Relaxed crystal structures

KCuZnP4 (F222), relaxed in HSE06:
{"group": "F222", "cell": {"a": 5.407, "b": 18.893, "c": 10.605}, "sites": [["K", "4a", 0, 0, 0], ["K", "4c", 0.25, 0.25, 0.25], ["Cu", "8f", 0, 0.3802, 0], ["Zn", "8i", 0.25, 0.8696, 0.25], ["P", "16k", 0.4196, 0.0525, 0.1865], ["P", "16k", 0.8209, 0.1964, 0.0547]]}

Cu2ZnGeTe4 (Pc), relaxed in HSE06:
{"group": "Pn", "cell": {"a": 8.535, "b": 7.359, "c": 7.02, "beta": 90.04}, "sites": [["Cu", "2a", 0.25, 0.3315, 0], ["Zn", "2a", 0.7455, 0.327, -0.0028], ["Cu", "2a", -0.0012, 0.843, -0.0047], ["Ge", "2a", 0.4985, 0.8301, -0.0043], ["Te", "2a", 0.2506, 0.3311, 0.369], ["Te", "2a", 0.7461, 0.336, 0.3776], ["Te", "2a", -0.0077, 0.8383, 0.366], ["Te", "2a", 0.5039, 0.8275, 0.3687]]}

CuHgZnGaTe4 (I-4), relaxed in HSE06:
{"group": "I-4", "cell": {"a": 6.209, "c": 12.343}, "sites": [["Cu", "2a", 0, 0, 0], ["Hg", "2c", 0, 0.5, 0.25], ["Zn", "2d", 0.5, 0, 0.25], ["Ga", "2b", 0.5, 0.5, 0], ["Te", "8g", 0.2591, 0.2366, 0.1177]]}

LaCuZnSb2 (P3m1), relaxed in HSE06:
{"group": "P3m1", "cell": {"a": 4.494, "c": 7.346}, "sites": [["La", "1a", 0, 0, 0], ["Cu", "1b", "1/3", "2/3", 0.6802], ["Zn", "1c", "2/3", "1/3", 0.3798], ["Sb", "1b", "1/3", "2/3", 0.2754], ["Sb", "1c", "2/3", "1/3", 0.7444]]}

CaLa2Cu2ZnSb4 (I-42d), relaxed in r2SCAN:
{"group": "I-42d", "cell": {"a": 9.922, "c": 9.902}, "sites": [["Ca", "4a", 0, 0, 0], ["Zn", "4b", 0, 0, 0.5], ["La", "8d", 0.6348, 0.25, 0.125], ["Cu", "8d", 0.12, 0.25, 0.125], ["Sb", "16e", 0.9223, 0.1786, 0.2957]]}

K4Cu3Zn4Ge3As13 (R3), relaxed in r2SCAN:
{"group": "R3", "cell": {"a": 15.008, "c": 9.092}, "sites": [["K", "3a", 0, 0, 0.63], ["K", "9b", 0.2475, 0.1228, 0.1487], ["As", "3a", 0, 0, 0.014], ["Zn", "3a", 0, 0, 0.2832], ["Ge", "9b", 0.8223, 0.908, 0.9217], ["As", "9b", 0.0872, 0.181, 0.3632], ["As", "9b", 0.1419, 0.2954, 0.1416], ["As", "9b", 0.7931, 0.7557, 0.7739], ["As", "9b", 0.965, 0.7637, 0.7785], ["Cu", "9b", 0.003, 0.2481, 0.5174], ["Zn", "9b", 0.2468, 0.2463, 0.5086]]}

CsCuZnTe2 (I-4m2), relaxed in HSE06:
{"group": "I-4m2", "cell": {"a": 4.395, "c": 15.839}, "sites": [["Cs", "2a", 0, 0, 0], ["Cu", "2c", 0, 0.5, 0.25], ["Zn", "2d", 0, 0.5, 0.75], ["Te", "4e", 0, 0, 0.3499]]}

Cu10HgZn4Ge4SiTe20 (I-4), relaxed in HSE06:
{"group": "I-4", "cell": {"a": 13.544, "c": 12.057}, "sites": [["Hg", "2a", 0, 0, 0], ["Zn", "8g", 0.3989, 0.8005, 0.0013], ["Cu", "2b", 0, 0, 0.5], ["Cu", "8g", 0.4011, 0.8023, 0.4984], ["Cu", "2c", 0, 0.5, 0.25], ["Cu", "8g", 0.3975, 0.2986, 0.247], ["Si", "2d", 0, 0.5, 0.75], ["Ge", "8g", 0.3991, 0.2985, 0.7525], ["Te", "8g", 0.1604, 0.052, 0.133], ["Te", "8g", 0.5503, 0.855, 0.1274], ["Te", "8g", 0.9528, 0.6507, 0.125], ["Te", "8g", 0.3523, 0.4508, 0.1232], ["Te", "8g", 0.7559, 0.2503, 0.1227]]}

Cu3HgZn2GaGeTe8 (P-4), relaxed in HSE06:
{"group": "P-4", "cell": {"a": 6.143, "c": 12.129}, "sites": [["Ge", "1a", 0, 0, 0], ["Cu", "1c", 0.5, 0.5, 0], ["Hg", "1b", 0, 0, 0.5], ["Ga", "1d", 0.5, 0.5, 0.5], ["Cu", "2g", 0, 0.5, 0.2428], ["Zn", "2g", 0, 0.5, 0.756], ["Te", "4h", 0.2455, 0.2541, 0.1222], ["Te", "4h", 0.2583, 0.7317, 0.3647]]}

Cu3HgZn2GaSiTe8 (P-4), relaxed in HSE06:
{"group": "P-4", "cell": {"a": 6.13, "c": 12.063}, "sites": [["Si", "1a", 0, 0, 0], ["Cu", "1c", 0.5, 0.5, 0], ["Hg", "1b", 0, 0, 0.5], ["Ga", "1d", 0.5, 0.5, 0.5], ["Cu", "2g", 0, 0.5, 0.2406], ["Zn", "2g", 0, 0.5, 0.7575], ["Te", "4h", 0.2394, 0.2475, 0.1185], ["Te", "4h", 0.2584, 0.7313, 0.3635]]}

Cu2HgZn2Si2Te8 (P-4), relaxed in HSE06:
{"group": "P-4", "cell": {"a": 5.984, "c": 12.21}, "sites": [["Cu", "1a", 0, 0, 0], ["Cu", "1c", 0.5, 0.5, 0], ["Hg", "1b", 0, 0, 0.5], ["Zn", "2g", 0, 0.5, 0.2488], ["Si", "2g", 0, 0.5, 0.7558], ["Te", "4h", 0.2581, 0.2401, 0.1201], ["Te", "4h", 0.2916, 0.7382, 0.3713]]}

Cu3HgZn2GaSiTe8 (P2), relaxed in HSE06:
{"group": "P2", "cell": {"a": 6.111, "b": 12.185, "c": 6.092, "beta": 89.96}, "sites": [["Si", "1a", 0, 0, 0], ["Cu", "1d", 0.5, -0.0012, 0.5], ["Cu", "1b", 0, 0.249, 0.5], ["Hg", "1c", 0.5, 0.25, 0], ["Zn", "1a", 0, 0.5098, 0], ["Ga", "1d", 0.5, 0.5086, 0.5], ["Zn", "1b", 0, 0.759, 0.5], ["Cu", "1c", 0.5, 0.7592, 0], ["Te", "2e", 0.2303, 0.1165, 0.2592], ["Te", "2e", 0.2375, 0.3821, 0.732], ["Te", "2e", 0.2594, 0.6368, 0.2481], ["Te", "2e", 0.2501, 0.8818, 0.7615]]}

Cu3HgZn2GaSiTe8 (P222), relaxed in HSE06:
{"group": "P222", "cell": {"a": 6.118, "b": 6.135, "c": 12.074}, "sites": [["Si", "1a", 0, 0, 0], ["Cu", "1e", 0.5, 0.5, 0], ["Hg", "1d", 0, 0, 0.5], ["Ga", "1h", 0.5, 0.5, 0.5], ["Cu", "2s", 0, 0.5, 0.2408], ["Zn", "2r", 0.5, 0, 0.2423], ["Te", "4u", 0.2387, 0.2482, 0.1186], ["Te", "4u", 0.2581, 0.7309, 0.3635]]}
